Relaxed structures: CaPtAs2O8

Biaxial strain was applied to CaPtAs2O8 in the (001) plane. Positive strain is tensile. Indices refer to the conventional cell of the ordered crystal (C2/m). The atoms and the rest of the lattice relaxed, so that the only stress is the imposed one.

CaPtAs2O8 (C2/m), relaxed in optB86b-vdW (VASP):
{"group": "C2/m", "cell": {"a": 7.947, "b": 5.518, "c": 7.111, "beta": 92.16}, "sites": [["As", "4i", 0.1331, 0.5, 0.2813], ["Ca", "2a", 0, 0, 0], ["O", "4i", 0.2104, 0.5, 0.065], ["O", "4i", 0.2481, 0.5, 0.4924], ["O", "8j", 0.0024, 0.2412, 0.2852], ["Pt", "2c", 0, 0, 0.5]]}

CaPtAs2O8 (C2/m), relaxed in vdW-DF3-opt1 (Quantum ESPRESSO):
{"group": "C2/m", "cell": {"a": 7.934, "b": 5.511, "c": 7.078, "beta": 92.12}, "sites": [["As", "4i", 0.1334, 0.5, 0.281], ["Ca", "2a", 0, 0, 0], ["O", "4i", 0.2113, 0.5, 0.063], ["O", "4i", 0.2487, 0.5, 0.494], ["O", "8j", 0.0016, 0.2402, 0.2849], ["Pt", "2c", 0, 0, 0.5]]}

CaPtAs2O8 (C2/m), relaxed in r2SCAN+SOC (our DFT code):
{"group": "C2/m", "cell": {"a": 8.011, "b": 5.464, "c": 7.128, "beta": 91.7}, "sites": [["As", "4i", 0.1367, 0.5, 0.2834], ["Ca", "2a", 0, 0, 0], ["O", "4i", 0.2165, 0.5, 0.0732], ["O", "4i", 0.2482, 0, 0.5139], ["O", "8j", 0.0098, 0.2436, 0.2882], ["Pt", "2c", 0, 0, 0.5]]}

CaPtAs2O8 (C2/m), relaxed in PBE0 (our DFT code):
{"group": "C2/m", "cell": {"a": 8.108, "b": 5.439, "c": 7.15, "beta": 90.99}, "sites": [["As", "4i", 0.1414, 0.5, 0.2869], ["Ca", "2a", 0, 0, 0], ["O", "4i", 0.2233, 0.5, 0.0791], ["O", "4i", 0.2434, 0, 0.5153], ["O", "8j", 0.0158, 0.2444, 0.292], ["Pt", "2c", 0, 0, 0.5]]}

CaPtAs2O8 (C2/m), relaxed in HSE06 (our DFT code):
{"group": "C2/m", "cell": {"a": 8.115, "b": 5.44, "c": 7.151, "beta": 90.96}, "sites": [["As", "4i", 0.1417, 0.5, 0.287], ["Ca", "2a", 0, 0, 0], ["O", "4i", 0.2235, 0.5, 0.0792], ["O", "4i", 0.2432, 0, 0.5154], ["O", "8j", 0.0161, 0.2444, 0.2921], ["Pt", "2c", 0, 0, 0.5]]}

CaPtAs2O8 (C2/m), -1% biaxial strain in the (001) plane, relaxed in r2SCAN (our DFT code) (doubtful: two programs disagree under PBEsol):
{"group": "C2/m", "cell": {"a": 7.926, "b": 5.405, "c": 7.194, "beta": 91.96}, "sites": [["As", "4i", 0.1348, 0.5, 0.2822], ["Ca", "2a", 0, 0, 0], ["O", "4i", 0.2125, 0.5, 0.0728], ["O", "4i", 0.2497, 0.5, 0.4842], ["O", "8j", 0.0069, 0.2415, 0.2877], ["Pt", "2c", 0, 0, 0.5]]}

CaPtAs2O8 (C2/m), -1% biaxial strain in the (001) plane, relaxed in PBEsol (our DFT code) (doubtful: two programs disagree under PBEsol):
{"group": "C2/m", "cell": {"a": 7.951, "b": 5.406, "c": 7.167, "beta": 91.65}, "sites": [["As", "4i", 0.1374, 0.5, 0.2835], ["Ca", "2a", 0, 0, 0], ["O", "4i", 0.2155, 0.5, 0.0719], ["O", "4i", 0.249, 0, 0.5116], ["O", "8j", 0.0073, 0.2406, 0.2875], ["Pt", "2c", 0, 0, 0.5]]}

CaPtAs2O8 (C2/m), -1% biaxial strain in the (001) plane, relaxed in vdW-DF3-opt1 (Quantum ESPRESSO):
{"group": "C2/m", "cell": {"a": 7.853, "b": 5.456, "c": 7.151, "beta": 92.28}, "sites": [["As", "4i", 0.1316, 0.5, 0.2794], ["Ca", "2a", 0, 0, 0], ["O", "4i", 0.2077, 0.5, 0.0624], ["O", "4i", 0.2465, 0.5, 0.4914], ["O", "8j", 0.001, 0.2381, 0.7156], ["Pt", "2c", 0, 0, 0.5]]}

CaPtAs2O8 (C2/m), -1% biaxial strain in the (001) plane, relaxed in r2SCAN+SOC (our DFT code):
{"group": "C2/m", "cell": {"a": 7.931, "b": 5.41, "c": 7.196, "beta": 91.93}, "sites": [["As", "4i", 0.1348, 0.5, 0.2819], ["Ca", "2a", 0, 0, 0], ["O", "4i", 0.2127, 0.5, 0.0726], ["O", "4i", 0.2498, 0.5, 0.4838], ["O", "8j", 0.007, 0.2416, 0.2876], ["Pt", "2c", 0, 0, 0.5]]}

CaPtAs2O8 (C2/m), -1% biaxial strain in the (001) plane, relaxed in PBE0 (our DFT code):
{"group": "C2/m", "cell": {"a": 8.026, "b": 5.385, "c": 7.214, "beta": 91.29}, "sites": [["As", "4i", 0.1394, 0.5, 0.2853], ["Ca", "2a", 0, 0, 0], ["O", "4i", 0.2193, 0.5, 0.0783], ["O", "4i", 0.2454, 0, 0.5175], ["O", "8j", 0.0129, 0.2424, 0.2914], ["Pt", "2c", 0, 0, 0.5]]}

CaPtAs2O8 (C2/m), -1% biaxial strain in the (001) plane, relaxed in HSE06 (our DFT code):
{"group": "C2/m", "cell": {"a": 8.033, "b": 5.385, "c": 7.216, "beta": 91.25}, "sites": [["As", "4i", 0.1397, 0.5, 0.2854], ["Ca", "2a", 0, 0, 0], ["O", "4i", 0.2196, 0.5, 0.0784], ["O", "4i", 0.2451, 0, 0.5175], ["O", "8j", 0.0132, 0.2424, 0.2915], ["Pt", "2c", 0, 0, 0.5]]}

CaPtAs2O8 (C2/m), +1% biaxial strain in the (001) plane, relaxed in r2SCAN (our DFT code) (doubtful: two programs disagree under PBEsol):
{"group": "C2/m", "cell": {"a": 8.086, "b": 5.514, "c": 7.056, "beta": 91.49}, "sites": [["As", "4i", 0.1386, 0.5, 0.2854], ["Ca", "2a", 0, 0, 0], ["O", "4i", 0.2199, 0.5, 0.0742], ["O", "4i", 0.2464, 0, 0.511], ["O", "8j", 0.0123, 0.2455, 0.2889], ["Pt", "2c", 0, 0, 0.5]]}

CaPtAs2O8 (C2/m), +1% biaxial strain in the (001) plane, relaxed in PBEsol (our DFT code) (doubtful: two programs disagree under PBEsol):
{"group": "C2/m", "cell": {"a": 8.112, "b": 5.515, "c": 7.025, "beta": 91.17}, "sites": [["As", "4i", 0.1411, 0.5, 0.2873], ["Ca", "2a", 0, 0, 0], ["O", "4i", 0.2234, 0.5, 0.0741], ["O", "4i", 0.2451, 0, 0.506], ["O", "8j", 0.0125, 0.2449, 0.2889], ["Pt", "2c", 0, 0, 0.5]]}

CaPtAs2O8 (C2/m), +1% biaxial strain in the (001) plane, relaxed in vdW-DF3-opt1 (Quantum ESPRESSO):
{"group": "C2/m", "cell": {"a": 8.012, "b": 5.566, "c": 7.005, "beta": 91.92}, "sites": [["As", "4i", 0.1351, 0.5, 0.2827], ["Ca", "2a", 0, 0, 0], ["O", "4i", 0.2149, 0.5, 0.0636], ["O", "4i", 0.2493, 0, 0.5033], ["O", "8j", 0.004, 0.2423, 0.2855], ["Pt", "2c", 0, 0, 0.5]]}

CaPtAs2O8 (C2/m), +1% biaxial strain in the (001) plane, relaxed in r2SCAN+SOC (our DFT code):
{"group": "C2/m", "cell": {"a": 8.091, "b": 5.519, "c": 7.058, "beta": 91.45}, "sites": [["As", "4i", 0.1386, 0.5, 0.285], ["Ca", "2a", 0, 0, 0], ["O", "4i", 0.2202, 0.5, 0.0739], ["O", "4i", 0.2463, 0, 0.5115], ["O", "8j", 0.0124, 0.2456, 0.2888], ["Pt", "2c", 0, 0, 0.5]]}

CaPtAs2O8 (C2/m), +1% biaxial strain in the (001) plane, relaxed in PBE0 (our DFT code):
{"group": "C2/m", "cell": {"a": 8.188, "b": 5.493, "c": 7.085, "beta": 90.71}, "sites": [["As", "4i", 0.1432, 0.5, 0.2884], ["Ca", "2a", 0, 0, 0], ["O", "4i", 0.2266, 0.5, 0.0797], ["O", "4i", 0.2416, 0, 0.5133], ["O", "8j", 0.0184, 0.2463, 0.2927], ["Pt", "2c", 0, 0, 0.5]]}

CaPtAs2O8 (C2/m), +1% biaxial strain in the (001) plane, relaxed in HSE06 (our DFT code):
{"group": "C2/m", "cell": {"a": 8.195, "b": 5.494, "c": 7.087, "beta": 90.68}, "sites": [["As", "4i", 0.1435, 0.5, 0.2885], ["Ca", "2a", 0, 0, 0], ["O", "4i", 0.2269, 0.5, 0.0798], ["O", "4i", 0.2414, 0, 0.5134], ["O", "8j", 0.0187, 0.2463, 0.2928], ["Pt", "2c", 0, 0, 0.5]]}

CaPtAs2O8 (C2/m), +2% biaxial strain in the (001) plane, relaxed in r2SCAN (our DFT code) (doubtful: two programs disagree under PBEsol):
{"group": "C2/m", "cell": {"a": 8.166, "b": 5.569, "c": 6.985, "beta": 91.23}, "sites": [["As", "4i", 0.1404, 0.5, 0.287], ["Ca", "2a", 0, 0, 0], ["O", "4i", 0.2235, 0.5, 0.0749], ["O", "4i", 0.2445, 0, 0.5085], ["O", "8j", 0.0147, 0.2476, 0.2896], ["Pt", "2c", 0, 0, 0.5]]}

CaPtAs2O8 (C2/m), +2% biaxial strain in the (001) plane, relaxed in PBEsol (our DFT code) (doubtful: two programs disagree under PBEsol):
{"group": "C2/m", "cell": {"a": 8.192, "b": 5.57, "c": 6.953, "beta": 90.91}, "sites": [["As", "4i", 0.1428, 0.5, 0.2891], ["Ca", "2a", 0, 0, 0], ["O", "4i", 0.2269, 0.5, 0.0748], ["O", "4i", 0.2432, 0, 0.5034], ["O", "8j", 0.0149, 0.247, 0.2895], ["Pt", "2c", 0, 0, 0.5]]}

CaPtAs2O8 (C2/m), +2% biaxial strain in the (001) plane, relaxed in optB86b-vdW (VASP):
{"group": "C2/m", "cell": {"a": 8.104, "b": 5.628, "c": 6.961, "beta": 91.78}, "sites": [["As", "4i", 0.1365, 0.5, 0.2845], ["Ca", "2a", 0, 0, 0], ["O", "4i", 0.2174, 0.5, 0.066], ["O", "4i", 0.2479, 0, 0.5024], ["O", "8j", 0.0072, 0.2455, 0.2863], ["Pt", "2c", 0, 0, 0.5]]}

CaPtAs2O8 (C2/m), +2% biaxial strain in the (001) plane, relaxed in vdW-DF3-opt1 (Quantum ESPRESSO):
{"group": "C2/m", "cell": {"a": 8.091, "b": 5.621, "c": 6.929, "beta": 91.7}, "sites": [["As", "4i", 0.1368, 0.5, 0.2844], ["Ca", "2a", 0, 0, 0], ["O", "4i", 0.2185, 0.5, 0.0641], ["O", "4i", 0.2473, 0, 0.5005], ["O", "8j", 0.0064, 0.2445, 0.2861], ["Pt", "2c", 0, 0, 0.5]]}

CaPtAs2O8 (C2/m), +2% biaxial strain in the (001) plane, relaxed in r2SCAN+SOC (our DFT code):
{"group": "C2/m", "cell": {"a": 8.171, "b": 5.574, "c": 6.989, "beta": 91.19}, "sites": [["As", "4i", 0.1404, 0.5, 0.2865], ["Ca", "2a", 0, 0, 0], ["O", "4i", 0.2237, 0.5, 0.0745], ["O", "4i", 0.2444, 0, 0.5092], ["O", "8j", 0.0149, 0.2477, 0.2895], ["Pt", "2c", 0, 0, 0.5]]}

CaPtAs2O8 (C2/m), +2% biaxial strain in the (001) plane, relaxed in PBE0 (our DFT code):
{"group": "C2/m", "cell": {"a": 8.269, "b": 5.548, "c": 7.02, "beta": 90.43}, "sites": [["As", "4i", 0.1448, 0.5, 0.2897], ["Ca", "2a", 0, 0, 0], ["O", "4i", 0.2297, 0.5, 0.08], ["O", "4i", 0.2398, 0, 0.5116], ["O", "8j", 0.0207, 0.2482, 0.2934], ["Pt", "2c", 0, 0, 0.5]]}

CaPtAs2O8 (C2/m), +2% biaxial strain in the (001) plane, relaxed in HSE06 (our DFT code):
{"group": "C2/m", "cell": {"a": 8.277, "b": 5.549, "c": 7.021, "beta": 90.4}, "sites": [["As", "4i", 0.145, 0.5, 0.2898], ["Ca", "2a", 0, 0, 0], ["O", "4i", 0.2299, 0.5, 0.0801], ["O", "4i", 0.2396, 0, 0.5117], ["O", "8j", 0.021, 0.2483, 0.2935], ["Pt", "2c", 0, 0, 0.5]]}

CaPtAs2O8 (C2/m), +2% biaxial strain in the (001) plane, other dimensions held, relaxed in r2SCAN (our DFT code) (doubtful: two programs disagree under PBEsol):
{"group": "C2/m", "cell": {"a": 8.166, "b": 5.569, "c": 7.126, "beta": 91.76}, "sites": [["As", "4i", 0.1398, 0.5, 0.2886], ["Ca", "2a", 0, 0, 0], ["O", "4i", 0.2225, 0.5, 0.0808], ["O", "4i", 0.2445, 0, 0.5102], ["O", "8j", 0.0152, 0.2459, 0.2911], ["Pt", "2c", 0, 0, 0.5]]}

CaPtAs2O8 (C2/m), +2% biaxial strain in the (001) plane, other dimensions held, relaxed in PBEsol (our DFT code) (doubtful: two programs disagree under PBEsol):
{"group": "C2/m", "cell": {"a": 8.192, "b": 5.57, "c": 7.097, "beta": 91.44}, "sites": [["As", "4i", 0.1423, 0.5, 0.2907], ["Ca", "2a", 0, 0, 0], ["O", "4i", 0.2261, 0.5, 0.0809], ["O", "4i", 0.2431, 0, 0.5053], ["O", "8j", 0.0155, 0.2451, 0.291], ["Pt", "2c", 0, 0, 0.5]]}

CaPtAs2O8 (C2/m), +2% biaxial strain in the (001) plane, other dimensions held, relaxed in vdW-DF3-opt1 (Quantum ESPRESSO):
{"group": "C2/m", "cell": {"a": 8.091, "b": 5.621, "c": 7.079, "beta": 92.14}, "sites": [["As", "4i", 0.1363, 0.5, 0.286], ["Ca", "2a", 0, 0, 0], ["O", "4i", 0.2176, 0.5, 0.0704], ["O", "4i", 0.2473, 0, 0.5029], ["O", "8j", 0.0074, 0.2423, 0.2874], ["Pt", "2c", 0, 0, 0.5]]}

CaPtAs2O8 (C2/m), +2% biaxial strain in the (001) plane, other dimensions held, relaxed in r2SCAN+SOC (our DFT code):
{"group": "C2/m", "cell": {"a": 8.172, "b": 5.574, "c": 7.128, "beta": 91.73}, "sites": [["As", "4i", 0.1397, 0.5, 0.2882], ["Ca", "2a", 0, 0, 0], ["O", "4i", 0.2227, 0.5, 0.0804], ["O", "4i", 0.2444, 0, 0.5108], ["O", "8j", 0.0153, 0.246, 0.2909], ["Pt", "2c", 0, 0, 0.5]]}

CaPtAs2O8 (C2/m), +2% biaxial strain in the (001) plane, other dimensions held, relaxed in PBE0 (our DFT code):
{"group": "C2/m", "cell": {"a": 8.269, "b": 5.548, "c": 7.15, "beta": 91.02}, "sites": [["As", "4i", 0.1442, 0.5, 0.2914], ["Ca", "2a", 0, 0, 0], ["O", "4i", 0.2287, 0.5, 0.0857], ["O", "4i", 0.2398, 0, 0.5128], ["O", "8j", 0.021, 0.2469, 0.2949], ["Pt", "2c", 0, 0, 0.5]]}

CaPtAs2O8 (C2/m), +2% biaxial strain in the (001) plane, other dimensions held, relaxed in HSE06 (our DFT code):
{"group": "C2/m", "cell": {"a": 8.276, "b": 5.549, "c": 7.152, "beta": 90.99}, "sites": [["As", "4i", 0.1444, 0.5, 0.2915], ["Ca", "2a", 0, 0, 0], ["O", "4i", 0.2289, 0.5, 0.0858], ["O", "4i", 0.2395, 0, 0.5128], ["O", "8j", 0.0213, 0.2469, 0.295], ["Pt", "2c", 0, 0, 0.5]]}
